Relaxed structures: Fd-3m Lu2Ti2O7(110) on Fm-3m ThO2(110)

1 cell of Lu2Ti2O7(110) on 3 of ThO2(110), with [1-10] along [1-1-2]; the film is strained by −2.6% and −2.6% in the plane and +2.3% along its normal. The learned potential PET-MAD placed the film on the substrate, for up to three pairs of terminations. DFT then relaxed up to 6 Å on each side of the interface, with the rest of the substrate held and the rest of the film rigid, and the same atoms of each slab alone.

The interface (24 Lu, 144 O, 30 Th and 24 Ti atoms), relaxed in r2SCAN+rVV10:
222
Lattice="3.9524 5.5896 0 -7.9049 5.5896 0 0 0 56" pbc="T T F"
O 0 1.472 7.221
O -3.952 4.104 7.224
O 0 4.104 7.224
O -3.952 7.061 7.221
O 0 7.061 7.221
O -3.952 9.694 7.224
Th -1.971 2.789 7.327
Th -5.923 8.378 7.327
Th -1.971 8.378 7.327
Th -3.951 5.585 8.998
Th 0.002 5.585 8.998
Th -3.951 11.175 8.998
O -1.974 1.411 9.123
O -1.976 4.168 9.124
O 1.977 4.168 9.124
O -5.926 7 9.123
O -1.974 7 9.123
O -1.976 9.758 9.124
O -0.001 1.395 11.098
Th -1.974 2.793 11.117
O -3.953 4.188 11.096
O -0.001 4.188 11.096
O -3.954 6.985 11.098
O -0.001 6.985 11.098
Th -5.927 8.383 11.117
Th -1.974 8.383 11.117
O -3.953 9.777 11.096
Th 0 0 13.067
O -1.976 1.397 13.067
O -5.929 4.192 13.067
O -1.976 4.192 13.067
O 1.976 4.192 13.067
Th -3.952 5.59 13.067
Th 0 5.59 13.067
O -5.929 6.987 13.067
O -1.976 6.987 13.067
O 0 1.397 15.043
Th -1.976 2.795 15.043
Th 1.976 2.795 15.043
O -3.952 4.192 15.043
O 0 4.192 15.043
O -3.952 6.987 15.043
O 0 6.987 15.043
Th -1.976 8.384 15.043
O -3.952 9.782 15.043
Th 0 0 17.02
O -1.976 1.397 17.02
O -5.929 4.192 17.02
O -1.976 4.192 17.02
O 1.976 4.192 17.02
Th -3.952 5.59 17.02
Th 0 5.59 17.02
O -5.929 6.987 17.02
O -1.976 6.987 17.02
O 0 1.397 18.996
Th -1.976 2.795 18.996
Th 1.976 2.795 18.996
O -3.952 4.192 18.996
O 0 4.192 18.996
O -3.952 6.987 18.996
O 0 6.987 18.996
Th -1.976 8.384 18.996
O -3.952 9.782 18.996
Th -3.943 5.586 20.932
Th 3.94 5.595 20.947
O -1.937 4.191 20.971
O 1.923 4.19 20.987
Th -0.009 5.582 20.978
O -5.918 6.976 20.968
O -1.947 6.984 20.97
O 1.943 6.991 20.985
O -1.99 9.765 20.959
O -3.951 4.199 22.803
O -0.014 1.377 22.896
O -3.9 7.033 22.935
Th -1.939 8.388 22.945
O -3.975 9.788 22.882
Th -2.026 2.778 23.038
Th 1.958 2.79 22.99
O 0.024 6.944 23.031
O -0.075 4.18 23.124
O -5.958 4.258 24.669
Th -7.852 5.554 24.756
Th -4.1 5.631 24.766
O -6.012 6.926 24.8
O 2.078 4.212 24.886
O 2.098 6.85 24.861
Th 0.285 5.55 24.971
O -2.694 3.857 25.122
O -1.787 6.706 25.1
O -3.577 6.095 26.968
Ti -1.755 6.892 27.027
Lu -3.118 3.467 27.144
O -1.604 8.681 27.063
O 0.295 6.883 27.22
O -1.221 4.743 27.377
O -1.455 2.3 28.214
O 1.229 4.618 28.618
Ti -0.464 3.824 28.784
O -6.525 5.902 28.754
Ti 1.445 6.457 28.823
O -2.062 6.929 28.932
O -4.263 8.547 28.939
O -4.104 4.262 28.962
Lu -4.309 6.452 28.973
Lu -2.299 9.251 29.03
O -1.361 4.502 30.238
O 2.675 5.967 30.246
O 0.447 7.133 30.161
Ti 0.606 0.887 30.33
O 0.46 2.805 30.279
Lu 2.527 3.71 30.486
Ti -1.418 6.482 30.672
Lu -3.486 3.783 30.865
O -5.531 6.915 30.947
O -3.185 6.033 31.041
O -1.562 8.33 31.025
O -3.189 10.258 30.976
O -0.091 1.357 32.419
Lu -0.346 3.583 32.401
O 1.626 4.348 32.413
O -0.656 5.981 32.356
Ti -4.442 6.535 32.447
O -4.073 8.372 32.432
Ti -2.462 9.327 32.448
O -2.388 2.987 32.486
O -4.698 4.625 32.476
Lu 1.663 6.457 32.512
O -3.251 6.035 33.934
O -5.515 6.961 33.938
O -1.58 8.381 33.938
O -3.239 10.205 33.932
Ti 0.558 0.906 34.225
Lu -3.399 3.706 34.223
Lu 2.532 3.701 34.223
Ti -1.419 6.498 34.222
O 0.397 2.79 34.512
O -1.263 4.616 34.514
O 2.679 6.034 34.515
O 0.414 6.964 34.51
O -2.082 2.769 36.023
Ti -0.434 3.703 36.019
O -4.355 4.38 36.021
O 1.21 4.641 36.019
O -6.707 6.056 36.02
Lu -4.382 6.498 36.02
Ti 1.544 6.499 36.019
O -2.059 6.935 36.021
O -4.415 8.618 36.02
Lu -2.409 9.291 36.02
O 0.396 2.792 37.531
O -1.263 4.616 37.525
O 2.678 6.035 37.527
O 0.414 6.961 37.531
Ti 0.557 0.908 37.815
Lu -3.397 3.701 37.816
Lu 2.529 3.705 37.815
Ti -1.418 6.496 37.818
O -3.25 6.034 38.107
O -5.515 6.964 38.103
O -1.579 8.379 38.105
O -3.239 10.206 38.107
O -0.083 1.345 39.614
O -2.439 3.029 39.613
Lu -0.433 3.702 39.613
O 1.574 4.38 39.614
O -4.719 4.641 39.611
O -0.778 6.056 39.613
Ti -4.384 6.499 39.612
Lu 1.547 6.498 39.613
O -4.058 8.358 39.616
Ti -2.41 9.293 39.612
O -3.251 6.035 41.119
O -5.515 6.961 41.124
O -1.58 8.381 41.123
O -3.239 10.205 41.118
Ti 0.558 0.906 41.411
Lu -3.399 3.706 41.408
Lu 2.532 3.701 41.409
Ti -1.419 6.498 41.408
O 0.397 2.79 41.698
O -1.263 4.616 41.7
O 2.679 6.034 41.7
O 0.414 6.964 41.696
O -2.08 2.773 43.207
Ti -0.495 3.746 43.204
O 1.219 4.632 43.172
Lu -4.237 6.458 43.22
Ti 1.483 6.542 43.203
O -2.038 6.937 43.226
O -4.374 8.585 43.176
Lu -2.321 9.165 43.233
O -4.299 4.341 43.251
O -6.613 5.975 43.275
O 0.397 2.725 44.627
O 2.742 6.041 44.631
O -1.199 4.646 44.711
O 0.401 6.906 44.713
Lu 2.414 3.785 44.79
Ti 0.576 0.893 44.912
Lu -3.421 3.724 45.204
Ti -1.381 6.471 45.327
O -3.234 5.987 45.375
O -5.479 7.102 45.441
O -1.538 8.381 45.376
O -3.342 10.119 45.44
O 1.757 4.251 46.727
O -0.099 1.375 46.751
O -2.354 2.966 46.82
Lu -0.405 3.693 46.792
Lu 1.565 6.476 46.788
O -0.613 5.927 46.926
Ti -4.507 6.491 46.873
Ti -2.438 9.414 46.874
O -4.701 4.63 47
O -3.422 7.917 47.404
O -5.611 6.939 48.307
O -3.229 10.304 48.307
Ti 0.285 1.105 48.483
Lu -5.285 9.239 48.486
O 0.394 2.963 48.796
O 2.521 5.966 48.794

The strained slab of Fd-3m Lu2Ti2O7(110) alone (24 Lu, 84 O and 24 Ti atoms), relaxed in r2SCAN+rVV10:
132
Lattice="3.9524 5.5896 0 -7.9049 5.5896 0 0 0 35.84" pbc="T T F"
O -3.446 5.958 7.018
O -1.611 8.556 7.017
Lu -3.34 3.641 7.303
Ti -1.728 6.693 7.292
O -1.313 4.704 7.485
O 0.284 6.964 7.484
O -1.482 2.325 8.363
O 1.191 4.628 8.788
Ti -0.496 3.816 8.905
O -6.535 5.898 8.853
Ti 1.393 6.489 8.905
Lu -4.368 6.459 9.014
O -2.103 6.957 9.025
O -4.328 8.53 9.001
Lu -2.388 9.259 9.011
O -4.189 4.239 9.054
O -1.407 4.518 10.338
O 0.426 7.114 10.336
Ti 0.569 0.875 10.432
O 0.415 2.797 10.399
O 2.659 5.971 10.397
Lu 2.474 3.722 10.563
Ti -1.423 6.475 10.85
Lu -3.529 3.771 10.977
O -5.557 6.915 11.04
O -3.214 10.228 11.042
O -3.223 6.033 11.109
O -1.607 8.319 11.111
O -0.1 1.349 12.523
Lu -0.366 3.564 12.524
O 1.599 4.34 12.51
O -0.696 5.96 12.473
Ti -4.474 6.537 12.54
Lu 1.672 6.45 12.539
O -4.095 8.364 12.546
Ti -2.499 9.331 12.54
O -2.415 2.985 12.583
O -4.724 4.617 12.573
O -3.278 6.03 14.037
O -5.543 6.956 14.042
O -1.608 8.377 14.041
O -3.267 10.201 14.036
Ti 0.531 0.902 14.329
Lu -3.427 3.701 14.326
Lu 2.504 3.696 14.326
Ti -1.447 6.494 14.325
O 0.369 2.785 14.616
O -1.291 4.611 14.618
O 2.651 6.03 14.618
O 0.386 6.96 14.614
O -2.109 2.764 16.126
Ti -0.462 3.699 16.123
O -4.383 4.375 16.125
O 1.182 4.637 16.122
O -6.734 6.052 16.123
Lu -4.41 6.493 16.123
Ti 1.517 6.494 16.122
O -2.087 6.93 16.124
O -4.443 8.614 16.124
Lu -2.437 9.287 16.124
O 0.369 2.787 17.634
O -1.29 4.611 17.629
O 2.65 6.03 17.63
O 0.386 6.956 17.634
Ti 0.529 0.904 17.918
Lu -3.425 3.696 17.919
Lu 2.502 3.701 17.919
Ti -1.446 6.492 17.921
O -3.277 6.03 18.211
O -5.543 6.96 18.207
O -1.607 8.375 18.209
O -3.267 10.201 18.211
O -0.111 1.341 19.717
O -2.467 3.024 19.716
Lu -0.46 3.697 19.717
O 1.546 4.375 19.717
O -4.746 4.637 19.715
O -0.806 6.052 19.716
Ti -4.412 6.494 19.715
Lu 1.519 6.493 19.716
O -4.086 8.354 19.719
Ti -2.438 9.288 19.715
O -3.278 6.03 21.223
O -5.543 6.956 21.227
O -1.608 8.377 21.227
O -3.267 10.201 21.221
Ti 0.531 0.902 21.514
Lu -3.427 3.701 21.512
Lu 2.504 3.696 21.512
Ti -1.447 6.494 21.511
O 0.369 2.785 21.801
O -1.291 4.611 21.803
O 2.651 6.03 21.804
O 0.386 6.96 21.799
O -2.108 2.768 23.31
Ti -0.522 3.741 23.307
O 1.191 4.628 23.276
Lu -4.265 6.454 23.323
Ti 1.455 6.537 23.306
O -2.066 6.933 23.329
O -4.401 8.581 23.28
Lu -2.349 9.16 23.336
O -4.327 4.337 23.354
O -6.64 5.971 23.378
O 0.37 2.72 24.73
O 2.715 6.036 24.734
O -1.226 4.642 24.815
O 0.373 6.902 24.816
Lu 2.387 3.78 24.894
Ti 0.549 0.888 25.015
Lu -3.448 3.72 25.308
Ti -1.408 6.466 25.43
O -3.261 5.982 25.479
O -5.506 7.098 25.544
O -1.566 8.377 25.48
O -3.37 10.115 25.544
O 1.73 4.247 26.83
O -0.127 1.371 26.854
O -2.382 2.961 26.924
Lu -0.433 3.688 26.896
Lu 1.537 6.471 26.892
O -0.64 5.923 27.029
Ti -4.535 6.487 26.977
Ti -2.466 9.409 26.977
O -4.729 4.625 27.104
O -3.45 7.912 27.508
O -5.639 6.935 28.411
O -3.257 10.3 28.41
Ti 0.258 1.101 28.586
Lu -5.313 9.235 28.589
O 0.366 2.958 28.899
O 2.494 5.962 28.897
